Relaxed structures: WS2 on BiITe

In the stack, the two sheets are strained by up to about 3% to share a cell.

The stack (Bi7I7S26Te7W13), relaxed in r2SCAN+rVV10:
60
Lattice="11.4829 0 0 -5.7414 9.9445 0 0 0 24.4724" pbc="T T F"
I 4.92 0.947 6.994
I 0.821 2.366 6.994
I 8.202 3.788 6.994
I 4.102 5.208 6.994
I 0 6.629 6.992
I -4.102 8.051 6.994
I 3.283 9.473 6.993
Bi 7.382 1.421 9.077
Bi 3.283 2.842 9.075
Bi -0.821 4.264 9.076
Bi 6.561 5.681 9.077
Bi 2.46 7.103 9.077
Bi -1.638 8.523 9.076
Bi 5.74 9.943 9.075
Te 2.467 0.471 10.787
Te 9.835 1.899 10.792
Te 5.744 3.316 10.801
Te 1.643 4.743 10.797
Te -2.459 6.153 10.8
Te 4.916 7.571 10.796
Te 0.82 8.995 10.801
S 7.379 2.21 14.344
S 4.279 2.971 14.349
S -1.896 4.501 14.346
S 6.494 5.27 14.343
S 3.401 6.034 14.342
S 0.31 6.8 14.341
S 2.522 9.095 14.345
S -0.578 9.862 14.347
S 2.071 0.683 14.369
S 10.476 1.439 14.362
S 1.19 3.733 14.354
S -2.783 7.572 14.35
S 5.616 8.336 14.358
W 0.31 0.169 15.924
W 8.702 0.935 15.909
W 5.61 1.701 15.906
W 2.517 2.466 15.917
W -0.574 3.229 15.913
W 7.818 3.994 15.905
W 4.726 4.759 15.904
W 1.635 5.524 15.905
W -1.457 6.29 15.904
W 6.935 7.054 15.909
W 3.844 7.819 15.906
W 0.752 8.586 15.903
W -2.34 9.351 15.914
S 2.077 0.682 17.478
S 10.465 1.446 17.475
S 7.376 2.21 17.465
S 4.286 2.976 17.469
S 1.193 3.742 17.472
S -1.899 4.506 17.467
S 6.491 5.267 17.466
S 3.401 6.034 17.465
S 0.311 6.801 17.463
S -2.781 7.562 17.469
S 5.607 8.324 17.472
S 2.518 9.094 17.466
S -0.57 9.861 17.466
